Relaxed structures: F-43m GaP(110) on F-43m LuNiSb(110)

4 cells of GaP(110) on 3 of LuNiSb(110), with [1-10] along [1-1-2]; the film is strained by −1.2% and −1.2% in the plane and +0.8% along its normal. The learned potential PET-MAD placed the film on the substrate, for up to three pairs of terminations. DFT then relaxed up to 6 Å on each side of the interface, with the rest of the substrate held and the rest of the film rigid, and the same atoms of each slab alone.

The interface (40 Ga, 33 Lu, 33 Ni, 40 P and 33 Sb atoms), relaxed in r2SCAN+rVV10:
179
Lattice="4.3831 6.1986 0 -8.7661 6.1986 0 0 0 56" pbc="T T F"
Sb -4.384 3.116 7.097
Sb -0.001 3.116 7.097
Sb -4.384 9.315 7.097
Lu 0 0.015 7.184
Lu -4.383 6.213 7.184
Lu 0 6.213 7.184
Ni -2.191 4.602 7.333
Ni 2.192 4.602 7.333
Ni -2.191 10.8 7.333
Ni 0 1.529 9.387
Lu -2.192 3.095 9.363
Sb -6.575 6.21 9.373
Sb -2.192 6.21 9.373
Sb 2.191 6.21 9.373
Ni -4.383 7.728 9.387
Ni 0 7.728 9.387
Lu -6.575 9.293 9.363
Lu -2.192 9.293 9.363
Sb 0 3.094 11.571
Ni -6.575 4.648 11.567
Ni -2.192 4.648 11.567
Ni 2.191 4.648 11.567
Lu -4.383 6.194 11.573
Lu 0 6.194 11.573
Sb -4.383 9.293 11.571
Sb 0 9.293 11.571
Lu -4.383 12.393 11.573
Ni 0 1.55 13.757
Lu -2.192 3.099 13.757
Lu 2.192 3.099 13.757
Sb -6.575 6.199 13.757
Sb -2.192 6.199 13.757
Sb 2.192 6.199 13.757
Ni -4.383 7.748 13.757
Ni 0 7.748 13.757
Lu -2.191 9.298 13.757
Lu 0 0 15.949
Sb -4.383 3.099 15.949
Sb 0 3.099 15.949
Ni -6.575 4.649 15.949
Ni -2.192 4.649 15.949
Ni 2.192 4.649 15.949
Lu -4.383 6.199 15.949
Lu 0 6.199 15.949
Sb -4.383 9.298 15.949
Ni 0 1.55 18.14
Lu -2.192 3.099 18.14
Lu 2.192 3.099 18.14
Sb -6.575 6.199 18.14
Sb -2.192 6.199 18.14
Sb 2.192 6.199 18.14
Ni -4.383 7.748 18.14
Ni 0 7.748 18.14
Lu -2.191 9.298 18.14
Lu 0 0 20.332
Sb -4.383 3.099 20.332
Sb 0 3.099 20.332
Ni -6.575 4.649 20.332
Ni -2.192 4.649 20.332
Ni 2.192 4.649 20.332
Lu -4.383 6.199 20.332
Lu 0 6.199 20.332
Sb -4.383 9.298 20.332
Ni 0 1.55 22.523
Lu -2.192 3.099 22.523
Lu 2.192 3.099 22.523
Sb -6.575 6.199 22.523
Sb -2.192 6.199 22.523
Sb 2.192 6.199 22.523
Ni -4.383 7.748 22.523
Ni 0 7.748 22.523
Lu -2.191 9.298 22.523
Sb -4.354 3.093 24.719
Sb -0.036 3.109 24.688
Ni -6.563 4.649 24.685
Ni 2.183 4.663 24.661
Lu -8.756 6.203 24.687
Lu -4.363 6.18 24.734
Lu -0.032 6.206 24.738
Sb -4.385 9.286 24.685
Ni -2.193 4.642 24.759
Ni -0.019 1.579 26.834
Lu 2.16 3.055 26.775
Sb 2.192 6.209 26.822
Lu -2.184 9.263 26.795
Sb -6.592 6.179 26.894
Ni -4.388 7.675 26.935
Ni 0.017 7.762 26.942
Lu -2.183 3.124 27.011
Sb -2.17 6.192 27.073
Sb -4.386 9.396 28.784
Ni 2.299 4.635 28.897
Lu -0.101 0.124 29.021
Ni -2.336 10.907 29.042
Sb 0.151 3.153 29.056
Sb -0.266 9.393 29.071
Ni -2.155 4.749 29.277
Lu -4.543 6.274 29.303
Lu 0.41 6.329 29.29
Ga 3.147 4.71 31.147
P -7.455 5.434 31.082
Ga -7.501 7.842 31.235
P -5.194 8.431 31.163
P -1.129 5.53 31.267
Ga -3.083 4.175 31.397
P 1.575 8.052 31.365
Ga -0.758 7.877 31.49
P -4.233 5.287 33.144
Ga -4.143 7.636 33.132
P 0.229 2.292 33.243
Ga 0.093 4.631 33.164
Ga -6.512 4.744 33.157
P -2.031 8.606 33.247
P 2.361 5.232 33.297
Ga 2.484 7.535 33.374
Ga -3.134 4.587 35.139
P -0.94 5.383 35.139
P -5.231 8.382 35.12
P -3.084 2.252 35.173
P -7.517 5.394 35.164
Ga -7.461 7.725 35.17
Ga -0.919 7.72 35.151
Ga -5.297 10.706 35.191
Ga -2.015 1.488 37.093
P 0.188 2.255 37.093
Ga -6.398 4.587 37.093
Ga 0.176 4.587 37.093
P -4.195 5.354 37.093
P 2.38 5.354 37.093
Ga -4.207 7.686 37.093
P -2.004 8.453 37.093
P -3.099 2.255 39.029
Ga -3.111 4.587 39.029
P -7.482 5.354 39.029
P -0.908 5.354 39.029
Ga -7.494 7.686 39.029
Ga -0.919 7.686 39.029
P -5.291 8.453 39.029
Ga -5.303 10.786 39.029
Ga -2.015 1.488 40.965
P 0.188 2.255 40.965
Ga -6.398 4.587 40.965
Ga 0.176 4.587 40.965
P -4.195 5.354 40.965
P 2.38 5.354 40.965
Ga -4.207 7.686 40.965
P -2.004 8.453 40.965
P -3.099 2.255 42.901
Ga -3.111 4.587 42.901
P -7.482 5.354 42.901
P -0.908 5.354 42.901
Ga -7.494 7.686 42.901
Ga -0.919 7.686 42.901
P -5.291 8.453 42.901
Ga -5.303 10.786 42.901
Ga -1.999 1.479 44.809
Ga -6.382 4.578 44.809
Ga 0.192 4.578 44.809
Ga -4.191 7.678 44.809
P 0.209 2.241 44.852
P -4.174 5.34 44.852
P 2.4 5.34 44.852
P -1.983 8.44 44.852
P -3.098 2.256 46.745
P -7.481 5.355 46.745
P -0.906 5.355 46.745
P -5.289 8.455 46.745
Ga -3.112 4.592 46.846
Ga -7.495 7.691 46.846
Ga -0.921 7.691 46.846
Ga -5.303 10.79 46.846
Ga -1.704 1.268 48.308
Ga -6.087 4.367 48.308
Ga 0.487 4.367 48.308
Ga -3.896 7.466 48.308
P 0.326 2.157 48.924
P -4.057 5.256 48.924
P 2.517 5.256 48.924
P -1.866 8.355 48.924

The strained slab of F-43m GaP(110) alone (40 Ga and 40 P atoms), relaxed in r2SCAN+rVV10:
80
Lattice="4.3831 6.1986 0 -8.7661 6.1986 0 0 0 32" pbc="T T F"
P -2.971 2.147 7.077
P -7.353 5.245 7.078
P -0.779 5.246 7.076
P -5.163 8.345 7.077
Ga -2.807 4.355 7.688
Ga -7.19 7.454 7.688
Ga -0.616 7.455 7.688
Ga -4.999 10.554 7.688
Ga 0.167 4.58 9.149
Ga -2.024 1.48 9.15
P 0.181 2.245 9.246
Ga -6.407 4.579 9.151
P -4.202 5.343 9.245
P 2.373 5.344 9.245
Ga -4.216 7.679 9.15
P -2.01 8.442 9.246
P -3.09 2.232 11.142
P -7.473 5.332 11.143
P -0.898 5.331 11.141
P -5.281 8.43 11.142
Ga -3.107 4.57 11.185
Ga -7.49 7.67 11.185
Ga -0.916 7.669 11.185
Ga -5.299 10.768 11.184
Ga -2.028 1.478 13.093
P 0.175 2.245 13.093
Ga -6.411 4.577 13.093
Ga 0.163 4.577 13.093
P -4.208 5.344 13.093
P 2.366 5.344 13.093
Ga -4.22 7.677 13.093
P -2.017 8.444 13.093
P -3.112 2.245 15.029
Ga -3.124 4.577 15.029
P -7.496 5.344 15.029
P -0.921 5.344 15.029
Ga -7.507 7.677 15.029
Ga -0.933 7.677 15.029
P -5.304 8.444 15.029
Ga -5.316 10.776 15.029
Ga -2.028 1.478 16.965
P 0.175 2.245 16.965
Ga -6.411 4.577 16.965
Ga 0.163 4.577 16.965
P -4.208 5.344 16.965
P 2.366 5.344 16.965
Ga -4.22 7.677 16.965
P -2.017 8.444 16.965
P -3.112 2.245 18.902
Ga -3.124 4.577 18.901
P -7.496 5.344 18.902
P -0.921 5.344 18.902
Ga -7.507 7.677 18.901
Ga -0.933 7.677 18.901
P -5.304 8.444 18.902
Ga -5.316 10.776 18.901
Ga -2.013 1.469 20.809
Ga -6.396 4.569 20.809
Ga 0.179 4.569 20.809
Ga -4.204 7.668 20.809
P 0.196 2.231 20.852
P -4.188 5.331 20.852
P 2.387 5.331 20.852
P -1.996 8.43 20.852
P -3.111 2.246 22.745
P -7.494 5.346 22.745
P -0.919 5.346 22.745
P -5.302 8.445 22.745
Ga -3.125 4.582 22.846
Ga -7.508 7.681 22.846
Ga -0.934 7.681 22.846
Ga -5.317 10.78 22.846
Ga -1.717 1.258 24.308
Ga -6.1 4.357 24.308
Ga 0.474 4.357 24.308
Ga -3.909 7.456 24.308
P 0.313 2.147 24.924
P -4.07 5.247 24.924
P 2.504 5.247 24.924
P -1.879 8.346 24.924
